Relaxed point defects in ZnAsCaSr2GaO4 (P4/nmm)

Each is one defect in a periodic cell, named by the atoms that it adds and removes. Nearby atoms may have rearranged, and its site needn't be the most stable one. Unless it was free, the lattice is the bulk crystal's, which may come from another functional.

Ca in place of one As atom (As9Ca11Ga10O40Sr20Zn10, charge -2, atomic moments summing to 0.7 μB), relaxed in r2SCAN:
100
Lattice="7.6882 -3.8441 0 3.8441 7.6882 0 0 0 20.947" pbc="T T T"
Zn 6.926 -2.803 0.638
Zn 4.77 7.019 0.57
As 4.622 0.89 1.491
As 8.643 0.729 1.552
As 4.792 4.722 1.556
As 8.463 4.764 1.577
Ca 1.618 1.605 2.065
Ca 2.85 -1.124 3.135
Ca 6.524 -0.958 3.134
Ca 6.726 2.81 3.096
Ca 10.559 2.924 3.158
Ca 3.171 3.232 3.333
O 2.895 1.043 4.317
O 8.665 -0.915 4.402
O 6.645 0.919 4.614
O 8.612 2.837 4.621
O 6.717 4.733 4.621
O 6.637 -2.881 4.714
O 4.703 -0.984 4.682
O 4.857 6.692 4.748
Ga 0.947 0.964 4.837
O 4.833 2.909 4.776
O 2.915 4.88 4.786
Ga 4.733 0.948 4.916
Ga 8.602 0.94 4.901
Ga 8.588 4.768 4.976
Ga 4.858 4.826 5.073
Sr 6.692 -0.982 6.586
Sr 6.706 2.839 6.628
Sr 10.556 2.896 6.602
Sr 2.873 -0.958 6.661
Sr 2.857 2.892 6.666
O 4.686 0.934 6.834
O 8.574 0.885 6.819
O 1.019 1.049 6.768
O 4.857 4.797 6.949
O 8.575 4.756 6.882
O 6.706 -0.984 9.172
O 2.866 -0.948 9.209
Sr 0.953 0.959 9.221
Sr 8.631 0.952 9.237
O 6.719 2.829 9.196
O 2.864 2.887 9.198
O 10.565 2.895 9.177
Sr 4.8 0.949 9.253
Sr 4.799 4.804 9.296
Sr 8.642 4.799 9.263
Sr 2.879 -0.953 11.742
Sr 6.74 -0.974 11.734
O 8.655 0.95 11.734
O 0.968 0.963 11.722
Sr 2.875 2.879 11.74
Sr 6.731 2.868 11.72
Sr 10.575 2.885 11.725
O 4.805 0.944 11.753
O 4.806 4.795 11.772
O 8.664 4.809 11.751
O 2.869 -0.965 14.119
O 6.797 -0.972 14.113
O 2.881 2.878 14.124
O 6.778 2.894 14.076
O 10.578 2.885 14.09
Sr 8.665 0.942 14.362
Sr 0.986 0.964 14.377
Sr 4.815 0.951 14.366
Sr 4.825 4.806 14.357
Sr 8.673 4.822 14.356
Ga 6.758 2.886 15.979
Ga 10.588 2.881 15.993
Ga 2.908 -0.976 16.055
Ga 6.758 -0.953 16.053
Ga 2.903 2.886 16.053
O 4.839 -0.964 16.198
O 6.759 0.99 16.247
O 6.76 -2.901 16.297
O 8.673 -0.959 16.347
O 2.897 0.954 16.299
O 4.836 2.889 16.262
O 8.678 2.881 16.336
O 2.899 4.821 16.292
O 6.754 4.781 16.281
O 4.813 6.716 16.307
Ca 0.963 0.926 17.827
Ca 4.825 0.969 17.76
Ca 8.676 0.981 17.823
Ca 4.816 4.821 17.787
Ca 8.713 4.768 17.799
As 2.948 -1.071 19.067
As 6.664 -0.923 19.085
As 2.956 2.914 19.148
As 6.739 2.859 19.348
As 10.681 2.981 19.516
Zn 8.541 -1.23 20.553
Zn 2.675 0.784 20.566
Zn 4.831 -1.067 20.756
Zn 6.604 4.878 20.807
Zn 6.718 0.876 20.875
Zn 4.744 2.796 20.871
Zn 8.686 2.874 20.931
Zn 2.881 4.771 20.867

Ca in place of one Ga atom (As10Ca11Ga9O40Sr20Zn10, charge -1), relaxed in r2SCAN:
100
Lattice="7.6882 -3.8441 0 3.8441 7.6882 0 0 0 20.947" pbc="T T T"
As 4.824 0.965 1.536
As 8.646 0.972 1.535
As 4.813 4.787 1.536
As 8.633 4.795 1.536
As 0.963 0.956 1.571
Ca 2.955 -0.999 3.164
Ca 6.661 -0.927 3.164
Ca 10.536 2.811 3.165
Ca 6.729 2.881 3.162
Ca 2.923 2.951 3.165
O 6.54 -2.927 4.444
O 3.076 1.001 4.443
O 8.609 -0.773 4.458
O 4.851 6.536 4.457
O 6.675 0.993 4.598
O 8.616 2.827 4.603
O 4.842 2.935 4.605
O 6.784 4.769 4.599
O 4.808 -0.964 4.715
Ca 0.964 0.959 4.73
O 2.885 4.804 4.71
Ga 4.837 0.979 4.968
Ga 8.631 0.989 4.972
Ga 4.827 4.774 4.971
Ga 8.623 4.782 4.968
Sr 6.741 -0.989 6.626
Sr 2.875 -0.936 6.628
Sr 2.858 2.87 6.629
Sr 10.602 2.892 6.628
Sr 6.729 2.881 6.65
O 8.601 0.946 6.876
O 0.964 0.96 6.944
O 4.79 1.009 6.872
O 4.858 4.818 6.874
O 8.67 4.752 6.873
O 2.911 -0.967 9.224
O 6.703 -0.958 9.221
O 2.89 2.907 9.224
O 6.732 2.881 9.237
O 10.568 2.856 9.222
Sr 0.964 0.96 9.278
Sr 4.814 0.959 9.255
Sr 8.653 0.962 9.259
Sr 4.809 4.797 9.258
Sr 8.646 4.807 9.257
Sr 2.894 -0.969 11.733
Sr 6.723 -0.961 11.731
Sr 2.888 2.889 11.731
Sr 6.726 2.883 11.736
Sr 10.574 2.875 11.731
O 0.965 0.961 11.817
O 4.802 0.966 11.79
O 8.642 0.958 11.793
O 4.814 4.809 11.791
O 8.659 4.792 11.791
O 2.89 -0.964 14.135
O 6.724 -0.961 14.137
O 2.889 2.885 14.135
O 6.731 2.881 14.14
O 10.569 2.874 14.135
Sr 4.809 0.958 14.344
Sr 8.65 0.958 14.347
Sr 4.809 4.802 14.344
Sr 8.651 4.804 14.345
Sr 0.963 0.959 14.35
Ga 2.886 -0.963 16.032
Ga 6.728 -0.964 16.035
Ga 2.886 2.88 16.032
Ga 6.73 2.881 16.038
Ga 10.571 2.878 16.032
O 6.727 -2.886 16.339
O 8.652 -0.964 16.344
O 2.887 0.959 16.34
O 6.73 0.957 16.346
O 6.729 4.805 16.345
O 4.807 6.723 16.343
O 4.807 -0.963 16.358
O 4.807 2.88 16.35
O 8.653 2.88 16.352
O 2.885 4.802 16.351
Ca 0.963 0.958 17.794
Ca 4.807 0.957 17.8
Ca 8.653 0.956 17.799
Ca 4.806 4.803 17.799
Ca 8.651 4.804 17.799
As 2.874 -0.953 19.288
As 6.739 -0.976 19.287
As 2.878 2.87 19.288
As 6.728 2.879 19.256
As 10.582 2.889 19.288
Zn 6.731 -2.887 20.927
Zn 4.806 -0.965 20.89
Zn 8.651 -0.968 20.926
Zn 2.883 0.958 20.927
Zn 6.724 0.961 20.88
Zn 4.813 2.885 20.881
Zn 8.645 2.874 20.881
Zn 2.885 4.801 20.887
Zn 6.732 4.798 20.879
Zn 4.806 6.725 20.927

Zn in place of one O atom (As10Ca10Ga10O39Sr20Zn11, charge +2), loosely relaxed in r2SCAN:
100
Lattice="7.6882 -3.8441 0 3.8441 7.6882 0 0 0 20.947" pbc="T T T"
Zn 4.793 -0.968 0.026
Zn 8.664 -0.956 0.027
As 4.806 4.804 1.527
As 0.968 0.953 1.639
As 4.804 0.967 1.636
As 8.587 1.018 1.581
As 8.714 4.747 1.582
Ca 2.858 3.478 3.093
Ca 6.754 6.129 3.095
Ca 6.728 -0.963 3.188
Zn 2.888 0.959 3.185
Ca 6.686 2.789 3.197
Ca 10.614 2.975 3.197
O 6.779 -2.858 4.644
O 4.706 -1.037 4.591
O 8.751 -0.89 4.589
O 6.677 0.932 4.643
O 4.632 2.893 4.603
O 8.65 2.881 4.558
O 4.979 6.714 4.602
O 6.709 4.613 4.706
O 2.902 4.994 4.704
Ga 4.761 0.945 4.917
Ga 1.008 0.973 4.916
Ga 8.628 1.012 5.009
Ga 8.672 4.75 5.011
Ga 4.806 4.804 5.05
Sr 2.893 -1.007 6.721
Sr 6.73 -0.963 6.677
Sr 2.873 2.926 6.724
Sr 6.702 2.862 6.721
Sr 10.599 2.899 6.722
O 4.682 0.934 6.792
O 1.087 0.984 6.791
O 8.612 0.991 6.874
O 4.806 4.803 6.911
O 8.688 4.771 6.876
O 2.897 -0.975 9.198
O 6.726 -0.964 9.162
O 2.875 2.894 9.201
O 6.713 2.867 9.198
O 10.588 2.894 9.199
Sr 0.981 0.962 9.279
Sr 4.787 0.96 9.28
Sr 8.633 0.962 9.306
Sr 4.807 4.804 9.327
Sr 8.665 4.797 9.31
Sr 2.886 -0.959 11.727
Sr 6.731 -0.963 11.715
Sr 2.88 2.876 11.73
Sr 6.723 2.877 11.732
Sr 10.577 2.89 11.733
O 0.961 0.964 11.767
O 4.808 0.953 11.768
O 8.646 0.962 11.783
O 4.805 4.804 11.798
O 8.655 4.805 11.786
O 2.885 -0.958 14.134
O 6.728 -0.961 14.127
O 2.883 2.879 14.136
O 6.729 2.879 14.138
O 10.572 2.886 14.138
Sr 0.965 0.961 14.316
Sr 4.803 0.961 14.317
Sr 8.653 0.962 14.316
Sr 4.806 4.804 14.323
Sr 8.649 4.802 14.318
Ga 2.885 -0.96 16.016
Ga 6.729 -0.961 16.008
Ga 2.884 2.881 16.017
Ga 6.729 2.883 16.02
Ga 10.572 2.883 16.02
O 6.729 -2.881 16.374
O 4.809 -0.96 16.374
O 8.648 -0.963 16.375
O 2.884 0.96 16.374
O 6.728 0.958 16.375
O 4.805 2.882 16.375
O 8.65 2.883 16.381
O 2.883 4.804 16.374
O 6.73 4.806 16.374
O 4.807 6.727 16.374
Ca 0.965 0.96 17.757
Ca 4.803 0.961 17.758
Ca 8.647 0.957 17.757
Ca 4.806 4.805 17.761
Ca 8.654 4.808 17.756
As 2.906 -0.97 19.34
As 2.861 2.89 19.339
As 6.707 2.88 19.324
As 10.594 2.886 19.324
As 6.729 -0.962 19.375
Zn 6.711 -2.894 20.864
Zn 2.885 0.96 20.866
Zn 6.747 0.971 20.861
Zn 4.78 2.871 20.91
Zn 8.651 2.883 20.877
Zn 2.849 4.823 20.899
Zn 6.765 4.786 20.901
Zn 4.833 6.739 20.912

Zn in place of one O atom (As10Ca10Ga10O39Sr20Zn11, charge -2, atomic moments summing to 0.8 μB), loosely relaxed in r2SCAN:
100
Lattice="7.6882 -3.8441 0 3.8441 7.6882 0 0 0 20.947" pbc="T T T"
As 0.946 0.956 1.518
As 4.789 0.96 1.515
As 8.629 0.969 1.512
As 4.786 4.797 1.515
As 8.613 4.804 1.512
Ca 6.668 -0.962 3.12
Ca 10.541 2.847 3.135
Ca 2.831 2.889 3.137
Ca 6.701 2.892 3.134
Ca 2.868 -0.937 3.157
O 6.617 -2.904 4.339
O 8.58 -0.909 4.397
O 4.787 6.664 4.407
O 2.895 0.994 4.464
O 6.648 0.98 4.514
O 8.604 2.836 4.541
O 4.785 2.93 4.505
O 6.741 4.799 4.524
O 4.772 -0.95 4.633
O 2.843 4.786 4.624
Ga 8.581 0.932 4.884
Ga 4.755 0.998 4.887
Ga 4.797 4.824 4.891
Ga 8.646 4.783 4.894
Ga 0.865 0.954 5.023
Sr 2.927 -1.023 6.644
Sr 6.596 -0.811 6.642
Sr 2.932 2.911 6.601
Sr 6.715 2.913 6.631
Sr 10.419 2.719 6.683
O 8.531 0.962 6.788
O 4.791 1.052 6.795
O 4.824 4.764 6.792
O 8.569 4.752 6.79
Zn 0.729 0.953 7.352
Sr 8.637 0.772 9.235
O 6.683 2.894 9.191
Sr 8.919 4.807 9.192
Sr 4.834 4.915 9.222
O 3.06 -1.1 9.325
O 6.476 -0.683 9.322
Sr 4.912 1.09 9.262
O 10.299 2.522 9.304
O 3.065 2.992 9.35
Sr 1.727 0.94 9.773
Sr 6.791 -0.97 11.717
Sr 6.837 2.855 11.668
Sr 10.583 2.908 11.697
Sr 3.111 -1.177 11.772
O 4.723 1.037 11.839
Sr 3.1 3.106 11.796
O 8.685 4.738 11.834
O 4.906 4.843 11.842
O 8.627 0.904 11.85
O 0.745 0.961 11.928
O 6.747 2.886 14.13
O 2.934 -0.976 14.16
O 6.692 -0.945 14.153
O 10.569 2.829 14.151
O 2.904 2.915 14.163
Sr 8.652 0.95 14.347
Sr 0.978 0.956 14.335
Sr 4.812 0.975 14.33
Sr 4.859 4.834 14.374
Sr 8.704 4.768 14.378
Ga 2.913 -0.96 16.049
Ga 6.729 -0.958 16.041
Ga 2.896 2.889 16.048
Ga 6.74 2.879 16.03
Ga 10.584 2.863 16.042
O 6.738 -2.895 16.332
O 8.652 -0.963 16.347
O 2.9 0.965 16.346
O 6.746 4.801 16.349
O 4.825 6.72 16.342
O 4.82 -0.967 16.4
O 6.735 0.964 16.354
O 4.821 2.889 16.352
O 8.659 2.878 16.359
O 2.895 4.799 16.395
Ca 0.967 0.958 17.78
Ca 4.815 0.967 17.795
Ca 8.65 0.958 17.799
Ca 4.821 4.803 17.803
Ca 8.66 4.795 17.804
As 2.876 -0.958 19.254
As 6.729 -0.968 19.264
As 2.878 2.878 19.26
As 6.722 2.879 19.253
As 10.571 2.885 19.262
Zn 6.713 -2.887 20.892
Zn 4.794 -0.963 20.873
Zn 8.641 -0.967 20.888
Zn 2.863 0.959 20.879
Zn 6.71 0.96 20.875
Zn 4.797 2.883 20.877
Zn 8.635 2.883 20.872
Zn 2.87 4.804 20.872
Zn 6.711 4.805 20.868
Zn 4.799 6.727 20.884

Zn in place of one O atom (As10Ca10Ga10O39Sr20Zn11, charge +1, atomic moments summing to 0.8 μB), relaxed in r2SCAN:
100
Lattice="7.6882 -3.8441 0 3.8441 7.6882 0 0 0 20.947" pbc="T T T"
Zn 4.8 -0.967 0.011
Zn 8.658 -0.957 0.011
As 8.572 1.033 1.538
As 8.729 4.731 1.538
As 4.806 4.805 1.513
As 1.021 0.961 1.635
As 4.748 0.96 1.635
Ca 2.808 3.464 3.08
Ca 6.805 6.143 3.08
Ca 6.728 -0.962 3.199
Ca 6.655 2.795 3.175
Ca 10.645 2.968 3.175
Zn 2.881 0.959 3.441
O 8.65 2.882 4.485
O 4.781 -1.13 4.629
O 8.675 -0.794 4.63
O 4.605 2.94 4.603
O 5.006 6.668 4.603
O 6.788 -2.907 4.655
O 6.667 0.982 4.655
O 6.715 4.595 4.703
O 2.896 5.012 4.704
Ga 4.779 0.937 4.922
Ga 0.986 0.983 4.923
Ga 8.624 1.061 5.02
Ga 8.675 4.703 5.02
Ga 4.806 4.804 5.042
Sr 2.912 -1.012 6.682
Sr 6.727 -0.963 6.657
Sr 2.856 2.932 6.684
Sr 6.686 2.869 6.725
Sr 10.612 2.895 6.726
O 4.714 0.941 6.815
O 1.052 0.978 6.816
O 8.61 1.055 6.89
O 8.688 4.708 6.891
O 4.806 4.804 6.919
O 2.896 -0.971 9.202
O 6.729 -0.959 9.184
O 2.87 2.888 9.203
O 6.695 2.867 9.224
O 10.607 2.895 9.224
Sr 4.79 0.95 9.272
Sr 0.975 0.971 9.273
Sr 8.642 0.97 9.294
Sr 4.805 4.802 9.323
Sr 8.663 4.795 9.295
Sr 2.887 -0.957 11.731
Sr 6.728 -0.964 11.73
Sr 2.882 2.879 11.732
Sr 6.725 2.87 11.738
Sr 10.576 2.894 11.739
O 0.97 0.969 11.773
O 4.801 0.952 11.773
O 8.648 0.956 11.786
O 4.808 4.804 11.808
O 8.65 4.807 11.788
O 2.887 -0.956 14.133
O 6.73 -0.962 14.13
O 2.884 2.875 14.134
O 6.729 2.879 14.139
O 10.572 2.886 14.139
Sr 0.961 0.96 14.329
Sr 4.809 0.959 14.33
Sr 8.65 0.963 14.328
Sr 4.806 4.805 14.34
Sr 8.653 4.801 14.33
Ga 2.885 -0.96 16.021
Ga 6.73 -0.962 16.017
Ga 2.885 2.881 16.022
Ga 6.729 2.882 16.026
Ga 10.572 2.883 16.026
O 6.729 -2.882 16.367
O 4.809 -0.961 16.363
O 8.65 -0.963 16.363
O 2.885 0.96 16.363
O 6.73 0.957 16.367
O 4.806 2.88 16.363
O 8.651 2.882 16.371
O 2.882 4.803 16.358
O 6.731 4.806 16.358
O 4.808 6.728 16.363
Ca 0.968 0.961 17.774
Ca 4.803 0.959 17.774
Ca 8.648 0.956 17.772
Ca 4.807 4.804 17.772
Ca 8.655 4.808 17.771
As 2.905 -0.972 19.31
As 6.73 -0.963 19.348
As 2.865 2.893 19.309
As 6.704 2.883 19.295
As 10.597 2.881 19.296
Zn 2.885 0.96 20.849
Zn 8.651 2.881 20.834
Zn 6.762 -2.895 20.869
Zn 6.694 0.971 20.868
Zn 4.778 2.86 20.898
Zn 2.851 4.822 20.88
Zn 6.762 4.786 20.879
Zn 4.835 6.749 20.899

Zn in place of one O atom (As10Ca10Ga10O39Sr20Zn11, charge -1, atomic moments summing to 0.5 μB), relaxed in r2SCAN:
100
Lattice="7.6882 -3.8441 0 3.8441 7.6882 0 0 0 20.947" pbc="T T T"
As 0.953 0.955 1.547
As 4.831 0.96 1.535
As 8.647 0.978 1.538
As 4.808 4.797 1.533
As 8.653 4.798 1.539
Ca 2.913 -0.987 3.086
Ca 6.702 -0.986 3.136
Ca 2.882 2.927 3.069
Ca 6.721 2.887 3.124
Ca 10.576 2.878 3.145
O 2.941 0.982 4.317
O 8.641 -0.904 4.38
O 4.847 6.664 4.394
O 6.697 -2.907 4.536
O 8.627 2.847 4.541
O 4.799 2.925 4.527
O 4.791 -0.97 4.621
O 6.663 0.969 4.551
O 2.872 4.813 4.621
O 6.759 4.783 4.559
Ga 8.604 0.935 4.858
Ga 1.036 0.953 4.911
Ga 4.754 0.99 4.854
Ga 4.817 4.824 4.876
Ga 8.664 4.78 4.908
Sr 2.921 -1.068 6.617
Sr 6.573 -0.786 6.624
Sr 6.704 2.906 6.614
Sr 2.931 2.961 6.577
Sr 10.405 2.713 6.652
O 4.699 1.014 6.775
O 8.557 0.962 6.772
O 4.82 4.767 6.787
O 8.599 4.758 6.812
Zn 0.685 0.965 7.224
Sr 8.608 0.821 9.24
O 6.664 2.891 9.182
Sr 8.868 4.79 9.223
Sr 4.814 4.895 9.225
O 2.968 -1.002 9.274
O 6.476 -0.725 9.31
Sr 4.86 1.057 9.264
O 10.323 2.571 9.296
O 2.975 2.92 9.282
Sr 1.509 0.954 9.723
Sr 6.753 -0.956 11.744
Sr 6.798 2.869 11.689
Sr 10.55 2.883 11.725
Sr 3.056 -1.127 11.773
O 8.614 0.91 11.829
O 4.717 1.02 11.823
Sr 3.045 3.057 11.79
O 4.863 4.825 11.812
O 8.648 4.762 11.811
O 0.762 0.956 11.927
O 6.737 2.882 14.135
O 2.918 -0.973 14.156
O 6.689 -0.943 14.16
O 10.564 2.836 14.155
O 2.9 2.91 14.159
Sr 4.803 0.973 14.346
Sr 8.644 0.95 14.357
Sr 0.963 0.958 14.355
Sr 4.842 4.826 14.375
Sr 8.685 4.777 14.378
Ga 2.904 -0.961 16.048
Ga 6.725 -0.958 16.048
Ga 2.892 2.888 16.048
Ga 6.735 2.879 16.035
Ga 10.58 2.866 16.045
O 6.735 -2.892 16.343
O 4.812 -0.966 16.4
O 8.651 -0.963 16.355
O 2.895 0.964 16.358
O 6.733 0.964 16.366
O 4.817 2.887 16.363
O 8.656 2.878 16.364
O 2.894 4.799 16.395
O 6.742 4.801 16.356
O 4.82 6.721 16.355
Ca 0.969 0.96 17.796
Ca 4.814 0.965 17.808
Ca 8.653 0.958 17.808
Ca 4.821 4.802 17.812
Ca 8.658 4.798 17.81
As 2.887 -0.955 19.295
As 6.742 -0.967 19.282
As 2.882 2.873 19.297
As 6.74 2.885 19.275
As 10.581 2.884 19.279
Zn 6.738 -2.885 20.892
Zn 4.817 -0.964 20.892
Zn 8.648 -0.963 20.919
Zn 2.888 0.96 20.926
Zn 6.732 0.962 20.882
Zn 4.817 2.883 20.885
Zn 8.659 2.881 20.888
Zn 2.885 4.805 20.887
Zn 6.733 4.801 20.89
Zn 4.808 6.728 20.902

Zn in place of one As atom (As9Ca10Ga10O40Sr20Zn11, charge -1, atomic moments summing to 1.1 μB), loosely relaxed in r2SCAN:
100
Lattice="7.6882 -3.8441 0 3.8441 7.6882 0 0 0 20.947" pbc="T T T"
Zn 6.831 -2.871 0.09
Zn 8.66 -1.076 0.066
Zn 2.79 0.951 0.089
Zn 4.805 6.841 0.068
As 8.652 0.945 1.563
As 4.809 0.957 1.572
As 4.808 4.819 1.563
As 8.651 4.81 1.571
Zn 0.965 0.961 1.839
Ca 6.729 2.881 3.135
Ca 2.892 -0.961 3.168
Ca 6.723 -0.965 3.168
Ca 2.885 2.887 3.166
Ca 10.573 2.875 3.164
O 6.669 -2.896 4.644
O 4.808 -0.963 4.617
O 2.947 0.969 4.645
O 6.722 0.968 4.575
O 4.818 2.889 4.575
O 8.64 2.872 4.572
O 2.886 4.804 4.608
O 6.736 4.793 4.574
O 8.642 -0.905 4.653
Ga 0.964 0.958 4.67
O 4.817 6.666 4.652
Ga 8.647 0.984 4.946
Ga 4.812 4.779 4.946
Ga 8.626 4.797 4.947
Ga 4.833 0.965 4.952
Sr 6.764 -1.007 6.58
Sr 2.85 -0.923 6.58
Sr 2.842 2.847 6.577
Sr 6.73 2.88 6.639
Sr 10.615 2.914 6.579
O 0.964 0.957 6.738
O 4.846 0.979 6.846
O 8.634 0.999 6.842
O 4.824 4.761 6.842
O 8.612 4.781 6.842
O 6.735 -0.986 9.184
O 2.881 -0.947 9.182
Sr 4.812 0.946 9.235
Sr 0.964 0.953 9.196
Sr 8.656 0.957 9.231
O 2.87 2.874 9.182
O 6.727 2.883 9.202
O 10.585 2.885 9.185
Sr 4.798 4.806 9.23
Sr 8.648 4.811 9.229
Sr 2.873 -0.958 11.697
Sr 6.738 -0.966 11.7
Sr 2.874 2.871 11.699
Sr 6.731 2.876 11.705
Sr 10.584 2.887 11.7
O 0.961 0.96 11.76
O 4.804 0.955 11.772
O 8.656 0.959 11.769
O 4.805 4.796 11.768
O 8.653 4.806 11.768
O 2.879 -0.964 14.122
O 6.736 -0.964 14.123
O 2.884 2.874 14.122
O 6.731 2.881 14.123
O 10.573 2.884 14.122
Sr 0.962 0.957 14.34
Sr 4.808 0.956 14.338
Sr 8.653 0.957 14.336
Sr 4.805 4.803 14.336
Sr 8.652 4.804 14.337
Ga 2.883 -0.963 16.027
Ga 6.732 -0.963 16.03
Ga 2.888 2.877 16.027
Ga 6.731 2.881 16.025
Ga 10.57 2.881 16.027
O 6.729 -2.885 16.342
O 4.808 -0.963 16.337
O 2.885 0.957 16.344
O 6.732 0.959 16.343
O 4.809 2.88 16.345
O 8.65 2.88 16.347
O 2.885 4.801 16.333
O 6.728 4.802 16.342
O 8.654 -0.966 16.353
O 4.805 6.725 16.352
Ca 0.963 0.957 17.817
Ca 4.804 0.955 17.807
Ca 8.656 0.951 17.809
Ca 4.804 4.809 17.808
Ca 8.655 4.805 17.808
As 6.746 -0.979 19.309
As 2.872 -0.948 19.31
As 2.881 2.865 19.318
As 6.731 2.882 19.309
As 10.582 2.896 19.323
Zn 4.808 -0.963 20.884
Zn 6.756 0.943 20.897
Zn 4.795 2.861 20.907
Zn 8.666 2.907 20.909
Zn 2.886 4.803 20.89
Zn 6.704 4.819 20.897

Zn in place of one As atom (As9Ca10Ga10O40Sr20Zn11, charge -3), relaxed in r2SCAN:
100
Lattice="7.6882 -3.8441 0 3.8441 7.6882 0 0 0 20.947" pbc="T T T"
Zn 8.686 -1.082 0.236
Zn 4.771 6.848 0.236
Zn 6.831 -2.846 0.269
Zn 2.784 0.918 0.269
As 4.928 0.927 1.576
As 8.688 1.045 1.563
As 4.765 4.721 1.563
As 8.532 4.842 1.572
Zn 0.964 0.961 1.862
Ca 2.89 -0.969 3.101
Ca 6.722 -0.954 3.101
Ca 2.898 2.888 3.095
Ca 6.729 2.884 3.096
Ca 10.559 2.878 3.097
Ga 0.963 0.962 4.437
O 6.664 -2.893 4.64
O 4.805 -0.961 4.619
O 2.949 0.972 4.638
O 6.725 0.972 4.581
O 4.819 2.888 4.583
O 8.638 2.879 4.583
O 2.884 4.805 4.601
O 6.732 4.795 4.584
O 8.643 -0.898 4.651
O 4.815 6.665 4.654
Ga 4.834 0.96 4.925
Ga 8.651 0.988 4.923
Ga 4.804 4.778 4.923
Ga 8.623 4.807 4.926
Sr 6.793 -1.035 6.524
Sr 2.818 -0.884 6.526
Sr 2.81 2.815 6.525
Sr 10.644 2.948 6.525
Sr 6.73 2.88 6.594
O 0.961 0.961 6.796
O 4.84 0.983 6.837
O 8.635 0.997 6.835
O 4.821 4.765 6.835
O 8.615 4.784 6.838
O 6.727 -0.977 9.209
O 2.878 -0.947 9.214
Sr 4.815 0.942 9.217
Sr 0.96 0.961 9.198
Sr 8.67 0.962 9.215
O 2.871 2.876 9.212
O 6.73 2.883 9.21
O 10.581 2.886 9.214
Sr 4.785 4.797 9.22
Sr 8.641 4.826 9.218
Sr 2.877 -0.963 11.735
Sr 6.74 -0.97 11.731
Sr 2.876 2.877 11.733
Sr 6.72 2.885 11.723
Sr 10.58 2.891 11.733
O 0.966 0.957 11.773
O 4.803 0.954 11.774
O 8.647 0.969 11.772
O 4.801 4.805 11.775
O 8.652 4.802 11.773
O 2.871 -0.966 14.144
O 6.738 -0.955 14.142
O 2.882 2.876 14.142
O 6.729 2.882 14.13
O 10.573 2.889 14.142
Sr 0.963 0.961 14.391
Sr 4.8 0.957 14.388
Sr 8.657 0.958 14.385
Sr 4.8 4.805 14.386
Sr 8.651 4.81 14.386
Ga 6.727 2.882 16.049
Ga 2.88 -0.966 16.07
Ga 6.733 -0.957 16.066
Ga 2.885 2.88 16.066
Ga 10.569 2.888 16.066
O 6.727 -2.879 16.334
O 4.806 -0.961 16.324
O 2.883 0.957 16.337
O 6.731 0.966 16.335
O 4.808 2.88 16.338
O 8.647 2.885 16.338
O 2.883 4.806 16.326
O 6.725 4.799 16.335
O 8.654 -0.96 16.355
O 4.801 6.726 16.354
Ca 4.8 0.947 17.859
Ca 0.962 0.961 17.892
Ca 8.666 0.955 17.863
Ca 4.789 4.811 17.862
Ca 8.656 4.818 17.859
As 6.755 -0.983 19.304
As 2.856 -0.943 19.301
As 2.88 2.849 19.316
As 6.726 2.885 19.29
As 10.581 2.919 19.318
Zn 4.807 -0.959 20.864
Zn 6.812 0.929 20.888
Zn 4.789 2.808 20.904
Zn 8.666 2.962 20.902
Zn 2.884 4.804 20.859
Zn 6.643 4.837 20.889

Zn in place of one As atom (As9Ca10Ga10O40Sr20Zn11, charge -2, atomic moments summing to 0.5 μB), loosely relaxed in r2SCAN:
100
Lattice="7.6882 -3.8441 0 3.8441 7.6882 0 0 0 20.947" pbc="T T T"
Zn 6.852 -2.856 0.134
Zn 2.763 0.93 0.133
Zn 8.661 -1.061 0.22
Zn 4.798 6.827 0.221
As 4.834 0.932 1.556
As 8.658 1.035 1.563
As 4.799 4.73 1.566
As 8.621 4.829 1.558
Zn 0.964 0.961 1.851
Ca 2.889 -0.976 3.123
Ca 6.727 -0.95 3.122
Ca 2.882 2.892 3.125
Ca 6.73 2.881 3.11
Ca 10.577 2.87 3.126
O 6.668 -2.893 4.629
O 4.808 -0.963 4.61
O 8.642 -0.895 4.646
Ga 0.965 0.959 4.558
O 2.948 0.969 4.629
O 6.723 0.972 4.567
O 4.816 2.884 4.575
O 8.643 2.878 4.576
O 2.886 4.804 4.595
O 6.736 4.789 4.567
O 4.819 6.657 4.645
Ga 4.833 0.96 4.926
Ga 8.649 0.99 4.928
Ga 4.81 4.771 4.928
Ga 8.627 4.803 4.927
Sr 6.77 -1.011 6.544
Sr 2.846 -0.917 6.543
Sr 2.839 2.843 6.545
Sr 10.625 2.92 6.542
Sr 6.727 2.882 6.616
O 0.965 0.96 6.713
O 4.842 0.977 6.83
O 8.634 1.002 6.833
O 4.825 4.761 6.833
O 8.618 4.783 6.832
O 6.736 -0.983 9.196
O 2.876 -0.942 9.197
Sr 0.961 0.961 9.168
Sr 4.817 0.951 9.212
Sr 8.661 0.962 9.217
O 2.864 2.874 9.198
O 6.733 2.88 9.215
O 10.594 2.885 9.194
Sr 4.801 4.79 9.216
Sr 8.645 4.815 9.217
Sr 2.879 -0.963 11.72
Sr 6.734 -0.967 11.717
Sr 2.884 2.876 11.717
Sr 6.727 2.881 11.719
Sr 10.579 2.886 11.717
O 0.964 0.961 11.755
O 4.804 0.954 11.763
O 8.654 0.955 11.767
O 4.804 4.805 11.766
O 8.656 4.804 11.767
O 2.878 -0.961 14.135
O 6.738 -0.967 14.135
O 2.885 2.87 14.132
O 6.732 2.881 14.125
O 10.574 2.888 14.132
Sr 0.964 0.957 14.367
Sr 4.812 0.954 14.356
Sr 8.651 0.96 14.358
Sr 4.808 4.8 14.356
Sr 8.649 4.805 14.358
Ga 2.883 -0.968 16.05
Ga 2.888 2.875 16.044
Ga 6.731 2.88 16.035
Ga 10.571 2.884 16.045
Ga 6.733 -0.961 16.05
O 6.729 -2.883 16.343
O 4.808 -0.963 16.335
O 8.656 -0.965 16.347
O 2.887 0.954 16.344
O 6.733 0.962 16.333
O 4.808 2.876 16.344
O 8.652 2.883 16.346
O 2.886 4.801 16.323
O 6.727 4.798 16.332
O 4.804 6.723 16.348
Ca 4.802 0.95 17.832
Ca 0.964 0.958 17.848
Ca 8.666 0.952 17.83
Ca 4.793 4.807 17.83
Ca 8.656 4.81 17.831
As 6.77 -0.985 19.311
As 2.845 -0.942 19.313
As 2.858 2.85 19.338
As 6.73 2.879 19.292
As 10.6 2.912 19.341
Zn 4.807 -0.965 20.864
Zn 6.774 0.936 20.887
Zn 4.794 2.821 20.894
Zn 8.66 2.944 20.892
Zn 2.885 4.803 20.885
Zn 6.679 4.82 20.887
